Relaxed structures from a DFT study of an O vacancy in a stack of amorphous SiO2 between W(110) electrodes with 1.8 more O per nm²

They can include metastable forms and reference structures, such as a clean host or a free molecule. Learned potentials proposed many of the starting structures, and made any amorphous part.

A periodic cell (O87Si42W80), relaxed in r2SCAN:
209
Lattice="10.3903 0 0 -0.9665 10.9352 0 -0.2517 0.1854 28.5245" pbc="T T T"
W 4.751 1.229 0.038
W 7.154 3.404 0.005
W 1.378 10.189 0.007
W 9.177 10.765 0.038
W 9.832 2.639 0.05
W 1.887 4.675 0.076
W 7.005 6.115 0.086
W 1.555 7.505 0.071
W 9.436 8.026 0.088
W 4.091 9.54 0.069
W 3.544 0.308 2.206
W 0.913 0.947 2.218
W 8.632 1.652 2.177
W 5.985 2.367 2.22
W 3.338 3.021 2.219
W 0.662 3.671 2.213
W 8.413 4.372 2.209
W 5.726 5.072 2.205
W 3.093 5.763 2.214
W 0.438 6.405 2.231
W 8.171 7.089 2.198
W 5.497 7.815 2.223
W 2.85 8.508 2.223
W 0.195 9.159 2.242
W 7.911 9.84 2.191
W 5.26 10.561 2.255
W 7.192 3.357 4.448
W 9.613 5.411 4.431
W 4.289 6.786 4.447
W 6.72 8.824 4.443
W 7.43 0.634 4.468
W 4.777 1.314 4.475
W 2.127 1.988 4.454
W 9.85 2.665 4.473
W 4.524 4.05 4.469
W 1.881 4.72 4.458
W 6.953 6.084 4.458
W 1.648 7.455 4.462
W 9.377 8.15 4.456
W 4.042 9.531 4.473
W 1.395 10.199 4.467
W 9.128 10.881 4.455
W 3.583 0.272 6.732
W 0.911 0.955 6.724
W 8.65 1.662 6.724
W 3.34 3.017 6.718
W 0.67 3.694 6.663
W 8.401 4.374 6.703
W 5.75 5.067 6.689
W 3.066 5.751 6.732
W 0.434 6.414 6.695
W 8.174 7.133 6.663
W 5.49 7.809 6.665
W 2.846 8.484 6.691
W 0.219 9.127 6.707
W 7.946 9.884 6.683
W 5.268 10.547 6.736
W 5.986 2.336 6.763
W 4.269 6.859 8.749
W 2.028 1.987 8.831
W 9.653 5.372 8.788
W 6.738 8.783 8.821
W 9.804 2.693 8.938
W 7.206 3.395 8.866
W 1.877 4.714 8.894
W 6.981 6.13 8.857
W 9.391 8.144 8.896
W 1.484 10.101 8.877
W 9.16 10.78 8.882
W 4.775 1.315 9.037
W 4.493 4.012 9.039
W 4.127 9.485 8.953
W 7.43 0.62 9.066
W 1.646 7.454 9.18
O 3.021 0.68 10.049
O 6.237 4.651 10.316
O 0.446 1.466 10.351
O 8.215 2.441 10.509
O 3.206 4.731 10.632
O 4.579 2.641 10.726
Si 6.09 9.907 10.942
Si 7.617 7.779 10.984
O 1.455 7.255 11.099
O 9.272 7.671 11.329
O 4.45 9.781 11.421
Si 3.498 3.466 11.64
Si 6.914 5.544 11.584
Si 0.784 1.885 11.919
O 2.141 2.711 12.001
O 6.942 8.916 12.03
Si 8.395 2.924 12.089
Si 0.289 7.585 12.162
O 7.935 4.466 12.264
O 9.965 2.808 12.437
O 5.706 5.923 12.597
O 0.93 0.596 12.848
O 0.531 9.041 12.774
Si 3.957 10.018 12.959
O 2.512 10.73 13.049
O 7.603 1.989 13.124
O 4.108 3.91 13.06
O 0.257 6.556 13.441
Si 0.972 10.421 13.435
O 5.064 10.953 13.631
Si 4.866 5.158 13.742
O 3.988 8.615 13.729
Si 6.982 1.094 14.329
O 3.829 6.139 14.467
O 5.876 4.636 14.859
Si 3.534 7.653 14.92
Si 0.566 6.952 15
O 0.79 10.345 15.036
O 1.951 7.767 15.101
O 6.036 2.033 15.271
O -0.534 8.012 15.511
O 8.7 10.221 15.773
Si 8.361 0.179 15.999
Si 6.111 3.496 15.953
O 0.649 5.734 16.036
Si -0.255 9.538 15.984
O 4.229 8.082 16.312
O 7.64 3.769 16.412
O 8.853 1.45 16.844
O -0.084 3.493 16.925
O 6.404 10.289 16.987
O 4.99 3.59 17.117
Si 8.81 2.992 17.211
Si 0.858 4.745 17.289
O 2.425 4.352 17.389
O 0.36 9.539 17.479
O 5.128 0.434 17.896
Si 4.079 7.944 17.92
Si 3.686 3.62 18.093
O 4.736 6.517 18.291
O 2.507 8.135 18.334
Si 5.486 10.505 18.279
O 3.229 2.127 18.496
O 8.411 3.132 18.745
O 0.327 5.325 18.717
O 4.967 9.038 18.719
Si 1.335 9.214 18.729
Si 4.033 0.841 19.035
O 2.028 10.573 19.264
O 7.185 0.337 19.519
O 4.142 4.35 19.474
O 6.684 5.073 19.547
Si 5.151 5.615 19.572
O 0.405 8.663 19.927
Si 7.738 3.908 19.97
Si 0.132 5.027 20.308
O 4.883 1.162 20.388
Si 6.475 1.211 20.713
O 9.012 4.571 20.713
O 6.966 2.757 20.804
O 1.262 3.943 20.761
O 4.897 6.501 20.883
O 0.38 6.361 21.151
Si 0.258 7.942 21.367
O 9.228 8.315 22.047
O 4.102 8.79 22.006
O 6.834 0.546 22.142
Si 5.072 7.487 22.141
Si 1.922 3.655 22.216
O 2.849 2.328 22.295
O 6.638 7.838 22.294
O 1.483 8.32 22.336
O 2.384 10.74 22.547
O 2.845 4.893 22.671
O 9.244 1.49 22.795
Si 2.744 9.197 22.808
Si 7.954 8.424 23.033
Si 8.022 0.501 23.232
O 0.673 3.429 23.238
Si 2.811 1.09 23.351
O 7.645 9.956 23.396
O 4.558 6.719 23.454
O 1.238 0.93 23.79
Si 0.049 2.036 23.768
Si 3.757 5.401 23.894
O 4.879 4.322 24.342
O 8.276 7.654 24.426
O 2.96 8.931 24.386
O 7.491 1.004 24.694
O 3.726 1.267 24.681
O 7.357 3.606 24.917
O 2.804 5.739 25.134
O 9.704 2.324 25.192
Si 6.078 4.463 25.411
Si 8.109 2.29 25.463
O 6.558 6.011 25.535
Si 7.912 6.874 25.784
Si 2.558 8.879 25.931
Si 3.371 1.041 26.288
O 9.117 5.953 26.35
O 1.573 7.615 26.309
O 1.807 10.302 26.304
O 1.919 1.861 26.428
Si 2.204 6.005 26.617
O 3.902 8.593 26.832
O 5.582 3.908 26.851
O 7.93 2.301 27.108
O 7.557 7.876 27.073
O 7.309 10.587 27.359
W 9.417 5.518 28.243
W 1.803 2.177 28.304
W 7.105 0.828 28.506
W 4.28 4.343 28.488
W 4.099 6.992 28.514
W 6.472 9.085 28.502

A periodic cell (O88Si42W80), relaxed in r2SCAN:
210
Lattice="10.3903 0 0 -0.9665 10.9352 0 -0.2517 0.1854 28.5245" pbc="T T T"
W 4.745 1.238 0.035
W 9.829 2.646 0.047
W 7.145 3.412 0.004
W 1.37 10.195 -0.002
W 9.17 10.771 0.029
W 1.878 4.68 0.068
W 6.995 6.121 0.078
W 1.547 7.511 0.061
W 9.427 8.034 0.078
W 4.081 9.55 0.064
W 3.532 0.318 2.198
W 0.903 0.955 2.21
W 8.622 1.66 2.17
W 5.973 2.376 2.213
W 3.326 3.029 2.211
W 0.652 3.68 2.206
W 8.402 4.381 2.202
W 5.714 5.082 2.197
W 3.081 5.772 2.204
W 0.426 6.415 2.221
W 8.159 7.099 2.188
W 5.486 7.825 2.213
W 2.838 8.517 2.214
W 0.185 9.168 2.232
W 7.901 9.849 2.181
W 5.25 10.57 2.245
W 2.113 1.998 4.445
W 7.178 3.369 4.438
W 1.865 4.732 4.449
W 9.598 5.423 4.422
W 6.938 6.096 4.447
W 4.272 6.798 4.436
W 9.363 8.161 4.445
W 6.704 8.835 4.432
W 9.115 10.892 4.444
W 7.415 0.645 4.458
W 4.762 1.324 4.466
W 9.836 2.677 4.463
W 4.508 4.061 4.459
W 1.633 7.467 4.453
W 4.027 9.543 4.463
W 1.381 10.209 4.458
W 5.467 7.823 6.649
W 3.566 0.285 6.724
W 0.894 0.969 6.714
W 8.632 1.676 6.711
W 3.321 3.03 6.708
W 0.652 3.71 6.652
W 8.381 4.389 6.69
W 5.727 5.081 6.67
W 3.045 5.765 6.722
W 0.415 6.428 6.688
W 8.155 7.146 6.65
W 2.826 8.496 6.683
W 0.202 9.141 6.698
W 7.932 9.898 6.666
W 5.25 10.563 6.725
W 5.966 2.351 6.751
W 4.242 6.873 8.737
W 2.008 2.003 8.821
W 7.182 3.412 8.842
W 9.634 5.391 8.783
W 6.944 6.146 8.83
W 6.718 8.811 8.791
W 9.789 2.71 8.919
W 1.853 4.738 8.881
W 9.367 8.155 8.881
W 4.102 9.494 8.949
W 1.463 10.12 8.867
W 9.139 10.793 8.87
W 4.752 1.332 9.03
W 4.469 4.029 9.032
W 7.401 0.628 9.051
W 1.622 7.48 9.199
O 3 0.698 10.038
O 0.425 1.492 10.341
O 6.218 4.64 10.314
O 8.23 2.495 10.466
O 3.17 4.762 10.621
O 4.531 2.668 10.714
Si 7.576 7.803 10.931
Si 6.066 9.906 10.926
O 1.422 7.386 11.135
O 9.22 7.553 11.275
O 4.418 9.678 11.382
Si 6.931 5.581 11.518
Si 3.455 3.497 11.63
Si 0.748 1.896 11.917
O 2.103 2.731 12.004
Si 8.4 3.053 12.017
O 6.93 8.917 12.007
O 8.133 4.645 12.089
Si 0.2 7.571 12.174
O 9.918 2.788 12.462
O 5.823 5.864 12.65
O 0.864 0.614 12.846
O 0.15 9.019 12.851
Si 3.86 10.088 12.863
O 2.306 10.467 12.869
O 7.376 2.344 13.017
O 4.06 3.971 13.044
O 5.62 0.482 13.267
O 0.281 6.53 13.449
Si 0.801 10.355 13.419
Si 4.847 5.194 13.737
O 4.201 8.914 13.907
Si 6.759 1.274 14.047
O 3.86 6.319 14.296
O 7.899 0.251 14.572
Si 3.605 7.79 14.884
O 2.005 7.912 14.915
O 5.675 4.645 14.98
Si 0.681 6.978 14.973
O 0.709 10.373 15.031
O 6.077 2.037 15.298
O -0.43 7.969 15.591
Si 6.058 3.49 16.009
O 0.939 5.797 16.032
Si 8.481 0.112 16.077
Si -0.149 9.487 16.089
O 8.778 10.103 16.202
O 7.577 3.86 16.432
O 4.215 8.029 16.354
O 8.901 1.568 16.569
O -0.147 3.662 16.88
O 6.383 10.435 17.028
Si 8.786 3.046 17.131
O 4.991 3.448 17.222
Si 0.928 4.784 17.287
O 2.438 4.225 17.439
O 0.631 9.496 17.495
O 5.092 0.347 18.022
Si 4.167 7.872 17.96
Si 3.685 3.526 18.189
O 4.823 6.434 18.282
Si 5.499 10.48 18.345
O 2.634 8.058 18.488
O 3.213 2.051 18.645
O 8.385 2.997 18.68
O 0.427 5.384 18.718
O 5.104 8.957 18.713
Si 1.451 9.134 18.83
Si 4.037 0.778 19.184
O 4.151 4.315 19.534
O 6.718 4.976 19.542
O 2.076 10.484 19.468
O 7.201 0.278 19.597
Si 5.201 5.551 19.587
Si 7.785 3.811 19.928
O 0.422 8.556 19.929
Si 0.19 5.006 20.287
O 4.921 1.147 20.498
O 9.08 4.485 20.614
O 1.323 3.922 20.732
Si 6.515 1.168 20.787
O 7.05 2.698 20.838
O 4.97 6.48 20.874
O 0.368 6.296 21.215
Si 0.264 7.885 21.392
O 4.092 8.763 21.979
Si 5.089 7.481 22.128
O 9.236 8.291 22.05
O 6.863 0.503 22.214
Si 1.955 3.645 22.201
O 2.874 2.314 22.297
O 6.64 7.881 22.3
O 1.487 8.288 22.352
O 2.377 10.717 22.561
O 2.866 4.889 22.659
O 9.265 1.487 22.818
Si 2.748 9.175 22.806
Si 7.971 8.417 23.045
O 0.693 3.433 23.21
Si 8.067 0.483 23.283
Si 2.827 1.081 23.359
O 4.579 6.711 23.441
O 7.715 9.949 23.447
O 1.256 0.943 23.807
Si 0.072 2.053 23.775
Si 3.769 5.4 23.887
O 4.882 4.313 24.337
O 8.282 7.619 24.421
O 2.986 8.916 24.382
O 7.537 0.995 24.739
O 3.749 1.261 24.682
O 7.357 3.604 24.916
O 2.816 5.743 25.126
O 9.726 2.369 25.194
Si 6.074 4.455 25.411
Si 8.133 2.309 25.474
O 6.547 6.004 25.546
Si 7.907 6.861 25.786
Si 2.566 8.875 25.923
Si 3.379 1.039 26.286
O 1.576 7.615 26.299
O 1.815 10.3 26.291
O 1.928 1.862 26.419
O 9.109 5.938 26.35
Si 2.211 6.007 26.61
O 5.573 3.899 26.848
O 3.905 8.593 26.83
O 7.942 2.321 27.116
O 7.555 7.881 27.062
O 7.301 10.595 27.352
W 9.409 5.524 28.245
W 1.798 2.183 28.294
W 7.099 0.834 28.502
W 4.271 4.35 28.48
W 4.09 7 28.506
W 6.465 9.091 28.493

A periodic cell (O87Si42W80), relaxed in HSE06:
209
Lattice="10.3903 0 0 -0.9665 10.9352 0 -0.2517 0.1854 28.5245" pbc="T T T"
W 7.357 0.631 0.002
W 7.161 3.4 0.031
W 4.544 4.149 0.005
W 4.356 6.803 0.029
W 6.73 8.895 0
W 1.378 10.176 0.033
W 4.748 1.214 0.073
W 9.824 2.627 0.076
W 1.898 4.672 0.101
W 7.018 6.108 0.111
W 1.553 7.494 0.096
W 9.438 8.011 0.119
W 4.083 9.527 0.094
W 9.174 10.76 0.065
W 3.541 0.301 2.223
W 0.91 0.936 2.236
W 8.636 1.645 2.19
W 5.984 2.355 2.239
W 3.341 3.015 2.241
W 0.662 3.664 2.221
W 8.414 4.359 2.23
W 5.732 5.064 2.227
W 3.096 5.758 2.233
W 8.175 7.075 2.213
W 5.498 7.806 2.239
W 2.85 8.504 2.242
W 7.909 9.828 2.206
W 0.442 6.396 2.256
W 0.196 9.148 2.26
W 5.26 10.553 2.267
W 9.617 5.403 4.44
W 7.43 0.625 4.476
W 4.78 1.305 4.483
W 2.129 1.982 4.46
W 9.852 2.656 4.487
W 7.196 3.349 4.457
W 4.524 4.043 4.481
W 1.882 4.711 4.469
W 6.954 6.076 4.474
W 4.289 6.779 4.454
W 1.651 7.446 4.473
W 9.378 8.144 4.47
W 6.723 8.815 4.452
W 4.042 9.524 4.482
W 1.396 10.192 4.477
W 9.132 10.874 4.463
W 3.586 0.264 6.731
W 0.915 0.948 6.729
W 8.654 1.654 6.725
W 3.34 3.008 6.716
W 0.673 3.687 6.666
W 8.4 4.367 6.71
W 5.75 5.062 6.691
W 3.064 5.747 6.741
W 0.431 6.405 6.696
W 8.173 7.126 6.668
W 5.489 7.799 6.672
W 2.848 8.475 6.69
W 0.223 9.119 6.711
W 7.949 9.882 6.689
W 5.271 10.54 6.737
W 5.991 2.331 6.765
W 4.266 6.857 8.745
W 2.031 1.976 8.825
W 9.655 5.366 8.785
W 6.733 8.784 8.815
W 9.807 2.682 8.929
W 7.208 3.385 8.852
W 1.879 4.714 8.882
W 6.991 6.133 8.861
W 9.39 8.14 8.883
W 4.131 9.482 8.938
W 1.486 10.104 8.863
W 9.16 10.776 8.88
W 4.763 1.314 9.032
W 4.488 3.998 9.029
W 7.438 0.62 9.072
W 1.643 7.455 9.2
O 3.025 0.679 10.034
O 0.46 1.467 10.334
O 6.222 4.632 10.275
O 8.216 2.409 10.479
O 3.213 4.739 10.608
O 4.569 2.646 10.707
Si 6.075 9.905 10.934
Si 7.613 7.796 10.962
O 1.438 7.286 11.101
O 9.256 7.679 11.33
O 4.447 9.787 11.432
Si 6.918 5.519 11.536
Si 3.495 3.48 11.62
Si 0.794 1.894 11.902
O 2.14 2.731 11.994
O 6.932 8.912 12.014
Si 8.396 2.897 12.06
O 7.915 4.431 12.224
Si 0.268 7.606 12.165
O 9.966 2.811 12.403
O 5.729 5.923 12.558
O 0.943 0.617 12.844
O 0.507 9.058 12.782
O 4.109 3.938 13.033
Si 3.956 10.024 12.967
O 7.63 1.952 13.102
O 2.506 10.723 13.057
O 0.237 6.574 13.441
Si 0.967 10.431 13.44
O 5.054 10.965 13.64
Si 4.888 5.174 13.712
O 3.991 8.63 13.746
Si 6.992 1.093 14.323
O 3.876 6.157 14.46
O 5.906 4.641 14.814
Si 3.543 7.656 14.925
Si 0.559 6.956 14.999
O 0.782 10.355 15.04
O 1.958 7.74 15.089
O 6.065 2.054 15.254
O -0.523 8.024 15.524
O 8.699 10.224 15.79
Si 6.125 3.52 15.926
Si 8.363 0.186 16.006
O 0.626 5.737 16.035
Si -0.254 9.548 15.997
O 4.211 8.09 16.327
O 7.644 3.8 16.407
O 8.851 1.476 16.82
O -0.085 3.502 16.938
O 6.417 10.311 17.011
O 4.987 3.623 17.071
Si 8.804 3.011 17.206
Si 0.86 4.753 17.286
O 2.428 4.364 17.36
O 0.359 9.552 17.491
O 5.14 0.452 17.906
Si 4.073 7.969 17.934
Si 3.696 3.643 18.058
O 4.737 6.55 18.311
Si 5.493 10.523 18.296
O 2.507 8.171 18.359
O 3.249 2.15 18.467
O 8.388 3.141 18.735
O 0.356 5.323 18.725
O 4.968 9.059 18.725
Si 1.332 9.246 18.746
Si 4.039 0.869 19.03
O 2.022 10.614 19.257
O 4.15 4.367 19.439
O 7.182 0.348 19.542
O 6.682 5.09 19.555
Si 5.151 5.631 19.576
Si 7.736 3.921 19.966
O 0.408 8.709 19.956
Si 0.137 5.041 20.313
O 4.882 1.191 20.385
Si 6.47 1.232 20.724
O 9.016 4.579 20.696
O 6.97 2.774 20.806
O 1.256 3.964 20.801
O 4.887 6.492 20.9
O 0.359 6.389 21.137
Si 0.241 7.964 21.382
O 9.209 8.323 22.067
O 4.08 8.764 22.052
O 6.82 0.574 22.156
Si 5.058 7.468 22.167
O 2.821 2.31 22.324
Si 1.903 3.643 22.252
O 6.624 7.818 22.319
O 1.458 8.323 22.367
O 2.378 10.727 22.594
O 2.831 4.865 22.727
O 9.237 1.469 22.82
Si 2.725 9.181 22.852
Si 7.934 8.421 23.052
Si 8.001 0.5 23.25
O 0.65 3.411 23.262
Si 2.796 1.078 23.386
O 7.6 9.948 23.406
O 4.553 6.691 23.473
O 1.225 0.919 23.823
Si 0.034 2.018 23.793
Si 3.75 5.386 23.936
O 4.873 4.316 24.393
O 2.933 8.909 24.428
O 8.261 7.666 24.453
O 7.477 1.002 24.713
O 3.71 1.264 24.712
O 7.348 3.598 24.953
O 9.688 2.308 25.213
O 2.803 5.745 25.172
Si 8.096 2.28 25.491
Si 6.078 4.461 25.452
O 6.566 6.006 25.56
Si 7.908 6.878 25.81
Si 2.545 8.863 25.977
Si 3.381 1.028 26.321
O 1.551 7.605 26.347
O 1.808 10.295 26.34
O 9.125 5.962 26.363
O 1.92 1.846 26.462
Si 2.142 5.984 26.628
O 5.586 3.918 26.891
O 3.89 8.562 26.868
O 7.926 2.289 27.138
O 7.556 7.865 27.111
O 7.307 10.576 27.395
W 9.419 5.519 28.232
W 1.81 2.166 28.31

A periodic cell (O88Si42W80), relaxed in HSE06:
210
Lattice="10.3903 0 0 -0.9665 10.9352 0 -0.2517 0.1854 28.5245" pbc="T T T"
W 7.346 0.639 -0.003
W 7.15 3.411 0.031
W 4.345 6.811 0.021
W 1.368 10.184 0.023
W 4.739 1.224 0.067
W 9.819 2.636 0.073
W 1.886 4.68 0.093
W 7.004 6.116 0.103
W 1.54 7.502 0.085
W 9.426 8.021 0.109
W 4.07 9.538 0.088
W 9.164 10.768 0.057
W 3.525 0.313 2.213
W 0.896 0.947 2.227
W 8.623 1.655 2.183
W 5.97 2.367 2.231
W 3.327 3.026 2.231
W 0.649 3.676 2.215
W 8.399 4.371 2.224
W 5.717 5.076 2.219
W 3.081 5.769 2.224
W 0.428 6.408 2.246
W 8.16 7.087 2.204
W 5.483 7.817 2.229
W 2.835 8.515 2.232
W 0.182 9.159 2.25
W 7.895 9.839 2.197
W 5.246 10.564 2.258
W 7.178 3.362 4.447
W 9.598 5.417 4.43
W 4.269 6.794 4.443
W 6.704 8.829 4.441
W 7.411 0.638 4.467
W 4.761 1.317 4.473
W 2.112 1.995 4.451
W 9.834 2.67 4.477
W 4.505 4.056 4.47
W 1.863 4.725 4.46
W 6.935 6.09 4.461
W 1.632 7.46 4.463
W 9.361 8.158 4.458
W 4.023 9.537 4.472
W 1.379 10.205 4.467
W 9.115 10.886 4.452
W 3.565 0.278 6.724
W 0.894 0.963 6.718
W 8.633 1.669 6.711
W 3.317 3.022 6.706
W 0.651 3.704 6.654
W 8.377 4.383 6.696
W 5.723 5.077 6.672
W 3.04 5.762 6.73
W 0.408 6.42 6.687
W 8.15 7.141 6.654
W 5.463 7.814 6.656
W 2.825 8.489 6.681
W 0.202 9.134 6.7
W 7.931 9.897 6.672
W 5.249 10.558 6.726
W 5.967 2.346 6.753
W 4.238 6.872 8.733
W 2.007 1.992 8.815
W 7.182 3.403 8.828
W 9.632 5.386 8.777
W 6.954 6.152 8.836
W 6.71 8.813 8.786
W 9.788 2.7 8.909
W 1.853 4.737 8.868
W 9.362 8.151 8.864
W 4.101 9.491 8.936
W 1.461 10.122 8.852
W 9.134 10.789 8.869
W 4.736 1.331 9.024
W 4.46 4.015 9.019
W 7.404 0.628 9.058
W 1.613 7.481 9.213
O 3 0.696 10.023
O 0.435 1.489 10.323
O 6.2 4.624 10.267
O 8.224 2.461 10.439
O 3.176 4.769 10.593
O 4.524 2.674 10.697
Si 7.576 7.815 10.913
Si 6.048 9.902 10.917
O 1.4 7.397 11.127
O 9.202 7.568 11.294
O 4.41 9.681 11.388
Si 6.92 5.557 11.47
Si 3.451 3.511 11.608
Si 0.759 1.903 11.897
O 2.106 2.744 11.99
Si 8.397 3.019 11.992
O 6.913 8.909 11.99
O 8.078 4.597 12.078
Si 0.185 7.59 12.175
O 9.926 2.8 12.42
O 5.806 5.883 12.586
O 0.879 0.632 12.84
O 0.165 9.037 12.849
Si 3.862 10.082 12.873
O 2.315 10.482 12.893
O 7.428 2.265 13.005
O 4.047 4.005 13.017
O 5.638 0.46 13.287
O 0.266 6.547 13.445
Si 0.807 10.371 13.425
Si 4.869 5.207 13.702
O 4.19 8.903 13.911
Si 6.788 1.238 14.058
O 3.919 6.32 14.337
O 7.901 0.204 14.611
O 5.751 4.626 14.889
Si 3.614 7.787 14.903
O 2.014 7.878 14.917
Si 0.672 6.977 14.971
O 0.708 10.379 15.034
O 6.116 2.035 15.291
O -0.421 7.982 15.593
Si 6.091 3.502 15.963
O 0.901 5.786 16.022
Si 8.506 0.118 16.107
Si -0.134 9.492 16.102
O 8.8 10.108 16.246
O 7.602 3.875 16.406
O 4.198 8.061 16.376
O 8.937 1.59 16.533
O -0.145 3.668 16.945
Si 8.784 3.05 17.131
O 6.432 10.474 17.097
O 4.998 3.496 17.15
Si 0.938 4.796 17.292
O 2.45 4.245 17.4
O 0.653 9.489 17.503
O 5.122 0.362 18.045
Si 4.175 7.905 17.981
Si 3.708 3.554 18.134
O 4.838 6.471 18.293
Si 5.523 10.5 18.392
O 2.653 8.098 18.532
O 3.247 2.077 18.592
O 8.315 2.971 18.659
O 0.486 5.412 18.73
O 5.125 8.976 18.731
Si 1.46 9.166 18.853
Si 4.049 0.814 19.175
O 4.171 4.329 19.484
O 2.07 10.535 19.457
O 6.725 4.997 19.552
Si 5.208 5.569 19.584
O 7.195 0.284 19.663
Si 7.778 3.815 19.916
O 0.433 8.604 19.962
Si 0.203 5.025 20.287
O 4.91 1.194 20.499
O 9.098 4.471 20.558
Si 6.498 1.201 20.82
O 1.327 3.952 20.769
O 7.05 2.724 20.855
O 4.954 6.47 20.885
O 0.319 6.324 21.21
Si 0.247 7.91 21.411
O 4.079 8.738 22.03
O 9.223 8.32 22.078
Si 1.934 3.629 22.237
Si 5.079 7.456 22.15
O 6.817 0.553 22.259
O 2.843 2.293 22.326
O 6.634 7.841 22.317
O 1.472 8.279 22.382
O 2.367 10.698 22.604
O 2.849 4.855 22.724
O 9.246 1.456 22.849
Si 2.734 9.155 22.852
Si 7.948 8.413 23.064
O 0.661 3.407 23.224
Si 8.028 0.482 23.314
Si 2.807 1.063 23.391
O 4.577 6.677 23.457
O 7.637 9.934 23.459
O 1.238 0.926 23.836
Si 0.051 2.028 23.797
Si 3.765 5.381 23.931
O 4.879 4.304 24.389
O 8.268 7.631 24.449
O 2.959 8.893 24.426
O 3.728 1.252 24.711
O 7.521 0.991 24.776
O 7.351 3.597 24.955
O 9.712 2.352 25.216
O 2.823 5.754 25.168
Si 8.124 2.301 25.507
Si 6.076 4.453 25.454
O 6.556 6 25.569
Si 7.902 6.867 25.812
Si 2.55 8.859 25.971
Si 3.385 1.024 26.317
O 1.552 7.604 26.338
O 1.812 10.292 26.328
O 9.117 5.951 26.366
O 1.928 1.848 26.452
Si 2.149 5.985 26.62
O 5.577 3.91 26.889
O 3.891 8.56 26.869
O 7.549 7.87 27.101
O 7.94 2.313 27.151
O 7.296 10.587 27.388
W 9.408 5.527 28.237
W 1.801 2.173 28.298
W 4.28 4.344 28.521
W 6.468 9.089 28.516
